Relaxed structures: Aem2 Bi2TeO5(100) on Pbca PdS2(001)

2 cells of Bi2TeO5(100) on 3 of PdS2(001), with [001] along [010]; the film is strained by +1.2% and +0.0% in the plane and −0.4% along its normal. The learned potential PET-MAD placed the film on the substrate, for up to three pairs of terminations. DFT then relaxed up to 6 Å on each side of the interface, with the rest of the substrate held and the rest of the film rigid, and the same atoms of each slab alone.

The interface (32 Bi, 80 O, 36 Pd, 72 S and 16 Te atoms), relaxed in r2SCAN+rVV10:
236
Lattice="0 5.5589 0 -16.4398 0 0 0 0 57.6" pbc="T T F"
S -13.127 2.149 6.917
S -7.647 2.149 6.917
S -2.167 2.149 6.917
S -11.53 4.926 6.918
S -6.05 4.926 6.918
S -0.57 4.926 6.918
Pd -10.967 2.764 7.567
Pd -5.487 2.764 7.567
Pd -0.007 2.764 7.567
Pd -13.691 5.544 7.563
Pd -8.211 5.544 7.563
Pd -2.731 5.544 7.563
S -15.861 0.596 8.15
S -10.381 0.596 8.15
S -4.901 0.596 8.15
S -14.276 3.379 8.149
S -8.796 3.379 8.149
S -3.316 3.379 8.149
S -13.123 0.614 10.66
S -7.643 0.614 10.66
S -2.163 0.614 10.66
S -11.536 3.392 10.66
S -6.056 3.392 10.66
S -0.577 3.392 10.66
Pd -10.96 0 11.267
Pd -5.48 0 11.267
Pd 0 0 11.267
Pd -13.7 2.779 11.267
Pd -8.22 2.779 11.267
Pd -2.74 2.779 11.267
S -15.866 2.168 11.884
S -10.386 2.168 11.884
S -4.906 2.168 11.884
S -14.274 4.947 11.884
S -8.794 4.947 11.884
S -3.314 4.947 11.884
S -13.126 2.168 14.421
S -7.646 2.168 14.421
S -2.166 2.168 14.421
S -11.534 4.947 14.421
S -6.054 4.947 14.421
S -0.574 4.947 14.421
Pd -13.7 0 15.038
Pd -8.22 0 15.038
Pd -2.74 0 15.038
Pd -10.96 2.779 15.038
Pd -5.48 2.779 15.038
Pd 0 2.779 15.038
S -15.866 0.612 15.655
S -10.386 0.612 15.655
S -4.906 0.612 15.655
S -14.274 3.391 15.655
S -8.794 3.391 15.655
S -3.314 3.391 15.655
S -13.126 0.612 18.192
S -7.646 0.612 18.192
S -2.166 0.612 18.192
S -11.534 3.391 18.192
S -6.054 3.391 18.192
S -0.574 3.391 18.192
Pd -10.96 0 18.809
Pd -5.48 0 18.809
Pd 0 0 18.809
Pd -13.7 2.779 18.809
Pd -8.22 2.779 18.809
Pd -2.74 2.779 18.809
S -15.866 2.168 19.426
S -10.386 2.168 19.426
S -4.906 2.168 19.426
S -14.274 4.947 19.426
S -8.794 4.947 19.426
S -3.314 4.947 19.426
S -13.126 2.168 21.964
S -7.646 2.168 21.964
S -2.166 2.168 21.964
S -11.534 4.947 21.964
S -6.054 4.947 21.964
S -0.574 4.947 21.964
Pd -13.698 0.002 22.588
Pd -8.218 0.002 22.589
Pd -2.739 0.002 22.584
Pd -10.962 2.782 22.588
Pd -5.481 2.781 22.584
Pd -0.002 2.782 22.589
S -15.865 0.615 23.206
S -10.386 0.615 23.205
S -4.904 0.616 23.203
S -14.274 3.395 23.205
S -8.795 3.395 23.206
S -3.317 3.395 23.202
S -13.134 0.629 25.731
S -7.644 0.647 25.691
S -2.172 0.647 25.723
S -11.546 3.408 25.729
S -6.063 3.427 25.724
S -0.591 3.428 25.691
Pd -10.952 0.02 26.299
Pd -5.476 0.034 26.314
Pd -0.001 0.036 26.313
Pd -13.726 2.8 26.304
Pd -8.235 2.815 26.31
Pd -2.759 2.814 26.313
S -10.386 2.17 26.946
S -15.889 2.215 26.962
S -4.919 2.193 26.964
S -14.29 4.95 26.952
S -8.79 4.993 26.958
S -3.316 4.973 26.964
O -1.716 1.56 29.393
O -6.577 4.345 29.406
O -14.65 1.365 29.5
O -10.077 4.146 29.484
Bi -0.056 0.084 29.96
Bi -8.229 2.865 29.961
Te -11.041 0.068 30.079
Te -5.452 0.114 30.077
Te -13.677 2.843 30.09
Te -2.827 2.896 30.07
O -9.69 1.14 30.802
O -15.023 3.929 30.802
O -6.691 1.275 30.869
O -1.577 4.039 30.872
O -3.426 2.056 31.619
O -4.864 4.835 31.631
O -13.074 2.124 31.698
O -11.653 4.904 31.683
O -0.056 0.745 31.898
O -8.264 3.523 31.9
Bi -0.025 2.691 32.907
Bi -8.241 5.47 32.906
Bi -13.745 0.105 33.038
Bi -2.732 0.117 33.031
Bi -10.954 2.906 33.028
Bi -5.527 2.874 33.041
O -15.008 1.651 34.091
O -1.498 1.674 34.09
O -6.785 4.429 34.091
O -9.714 4.456 34.089
O -12.359 1.214 34.29
O -4.139 1.214 34.278
O -12.359 3.993 34.278
O -4.139 3.994 34.29
O -9.728 1.674 34.492
O -6.768 1.653 34.506
O -14.988 4.433 34.506
O -1.508 4.454 34.492
Bi -5.521 0.086 35.536
Bi -13.74 2.866 35.536
Bi -10.947 0.123 35.551
Bi -2.727 2.903 35.551
Bi -8.238 2.686 35.68
Bi -0.018 5.466 35.68
O -8.302 0.749 36.676
O -0.082 3.529 36.676
O -11.649 2.011 37.029
O -3.429 4.791 37.029
O -4.802 1.938 37.077
O -13.021 4.717 37.077
O -14.985 1.226 37.664
O -1.547 1.192 37.696
O -9.767 3.971 37.696
O -6.765 4.006 37.664
Te -13.694 0.146 38.513
Te -2.855 0.153 38.541
Te -11.075 2.932 38.541
Te -5.474 2.926 38.513
Bi -8.281 0.033 38.614
Bi -0.061 2.813 38.614
O -9.952 1.56 39.243
O -6.577 1.591 39.245
O -1.732 4.339 39.243
O -14.797 4.37 39.245
O -14.792 1.583 40.798
O -1.728 1.557 40.808
O -9.947 4.336 40.808
O -6.572 4.362 40.798
Bi -0.059 0.032 41.439
Bi -8.279 2.811 41.439
Te -5.472 0.14 41.531
Te -11.071 0.152 41.504
Te -13.692 2.92 41.531
Te -2.851 2.932 41.504
O -9.767 1.193 42.351
O -6.764 1.22 42.379
O -14.984 3.999 42.379
O -1.547 3.973 42.351
O -13.021 1.937 42.97
O -3.43 2.013 43.016
O -4.801 4.717 42.97
O -11.65 4.793 43.016
O -0.083 0.746 43.377
O -8.303 3.526 43.377
Bi -0.015 2.683 44.363
Bi -8.235 5.462 44.363
Bi -13.738 0.083 44.507
Bi -2.726 0.124 44.49
Bi -10.946 2.903 44.49
Bi -5.518 2.862 44.507
O -14.986 1.651 45.537
O -6.766 4.431 45.537
O -1.505 1.67 45.552
O -9.725 4.45 45.552
O -12.359 1.214 45.764
O -4.139 1.214 45.752
O -12.359 3.993 45.752
O -4.139 3.994 45.764
O -9.728 1.674 45.966
O -6.768 1.653 45.98
O -14.988 4.433 45.98
O -1.508 4.454 45.966
Bi -10.951 0.116 47.02
Bi -5.519 0.091 47.013
Bi -13.739 2.871 47.013
Bi -2.731 2.895 47.02
Bi -8.244 2.708 47.142
Bi -0.024 5.488 47.142
O -8.282 0.762 48.16
O -0.062 3.541 48.16
O -11.692 2.014 48.461
O -4.791 1.999 48.478
O -13.011 4.779 48.478
O -3.472 4.793 48.461
O -14.945 1.189 49.14
O -6.725 3.969 49.14
O -1.533 1.174 49.162
O -9.753 3.954 49.162
Te -13.691 0.081 49.994
Te -2.811 0.079 49.995
Te -11.031 2.858 49.995
Te -5.471 2.861 49.994
Bi -8.258 0.109 50.099
Bi -0.038 2.888 50.099
O -9.963 1.47 50.676
O -6.567 1.493 50.666
O -1.743 4.249 50.676
O -14.787 4.272 50.666

The strained slab of Aem2 Bi2TeO5(100) alone (32 Bi, 80 O and 16 Te atoms), relaxed in r2SCAN+rVV10:
128
Lattice="0 5.5589 0 -16.4398 0 0 0 0 34.56" pbc="T T F"
O -1.728 1.528 6.658
O -14.809 1.551 6.666
O -9.947 4.308 6.658
O -6.587 4.328 6.667
Bi -0.038 0.145 7.22
Bi -8.258 2.924 7.22
Te -11.032 0.119 7.317
Te -5.478 0.121 7.322
Te -13.698 2.901 7.323
Te -2.811 2.899 7.318
O -9.774 1.224 8.148
O -1.552 4.003 8.148
O -6.719 1.245 8.154
O -14.938 4.027 8.155
O -13.04 2.046 8.836
O -3.473 2.053 8.837
O -11.694 4.832 8.836
O -4.819 4.825 8.837
O -0.06 0.787 9.157
O -8.28 3.567 9.156
Bi -0.029 2.74 10.164
Bi -8.248 5.519 10.164
Bi -13.752 0.128 10.295
Bi -2.735 0.151 10.285
Bi -10.955 2.93 10.285
Bi -5.532 2.907 10.295
O -15.003 1.691 11.335
O -1.508 1.714 11.336
O -9.728 4.494 11.336
O -6.783 4.47 11.335
O -12.364 1.249 11.546
O -4.144 1.248 11.534
O -12.364 4.027 11.534
O -4.144 4.028 11.546
O -9.732 1.709 11.748
O -1.512 4.488 11.748
O -6.773 1.688 11.762
O -14.993 4.467 11.762
Bi -5.525 0.121 12.792
Bi -10.951 0.158 12.808
Bi -13.745 2.9 12.792
Bi -2.732 2.937 12.808
Bi -8.242 2.721 12.936
Bi -0.022 5.5 12.936
O -8.306 0.784 13.932
O -0.086 3.563 13.932
O -11.653 2.046 14.285
O -4.806 1.972 14.334
O -13.026 4.751 14.334
O -3.433 4.825 14.285
O -14.989 1.261 14.92
O -6.769 4.04 14.92
O -1.551 1.226 14.953
O -9.771 4.006 14.953
Te -13.699 0.181 15.77
Te -2.859 0.187 15.798
Te -11.079 2.967 15.798
Te -5.479 2.96 15.77
Bi -8.285 0.068 15.87
Bi -0.065 2.847 15.87
O -9.956 1.594 16.5
O -6.581 1.625 16.501
O -14.801 4.405 16.501
O -1.736 4.374 16.5
O -14.796 1.617 18.054
O -1.732 1.591 18.064
O -9.952 4.371 18.064
O -6.576 4.397 18.054
Bi -0.064 0.066 18.695
Bi -8.284 2.846 18.695
Te -11.076 0.187 18.761
Te -5.477 0.175 18.787
Te -13.697 2.954 18.787
Te -2.856 2.966 18.761
O -9.771 1.228 19.607
O -6.769 1.255 19.635
O -14.989 4.034 19.635
O -1.552 4.007 19.607
O -13.026 1.972 20.226
O -4.806 4.751 20.226
O -3.435 2.048 20.272
O -11.655 4.827 20.272
O -0.087 0.781 20.633
O -8.307 3.56 20.633
Bi -0.02 2.717 21.619
Bi -8.24 5.497 21.619
Bi -2.73 0.158 21.746
Bi -10.95 2.938 21.746
Bi -13.742 0.118 21.763
Bi -5.522 2.897 21.763
O -14.991 1.686 22.794
O -1.51 1.705 22.808
O -9.73 4.484 22.808
O -6.771 4.465 22.794
O -12.364 1.249 23.021
O -4.144 1.248 23.008
O -12.364 4.027 23.008
O -4.144 4.028 23.021
O -9.732 1.709 23.223
O -6.773 1.688 23.236
O -14.993 4.467 23.236
O -1.512 4.488 23.223
Bi -5.524 0.126 24.27
Bi -10.956 0.151 24.277
Bi -13.744 2.905 24.27
Bi -2.736 2.93 24.277
Bi -8.249 2.743 24.399
Bi -0.029 5.522 24.399
O -8.286 0.796 25.417
O -0.066 3.576 25.417
O -11.696 2.048 25.718
O -4.795 2.034 25.734
O -13.015 4.813 25.734
O -3.476 4.828 25.718
O -14.95 1.224 26.396
O -1.537 1.209 26.418
O -9.757 3.988 26.418
O -6.73 4.003 26.396
Te -13.695 0.116 27.25
Te -2.816 0.113 27.251
Te -11.035 2.893 27.251
Te -5.476 2.895 27.25
Bi -8.262 0.143 27.355
Bi -0.042 2.923 27.355
O -9.968 1.504 27.932
O -6.572 1.527 27.922
O -14.791 4.307 27.922
O -1.748 4.284 27.932
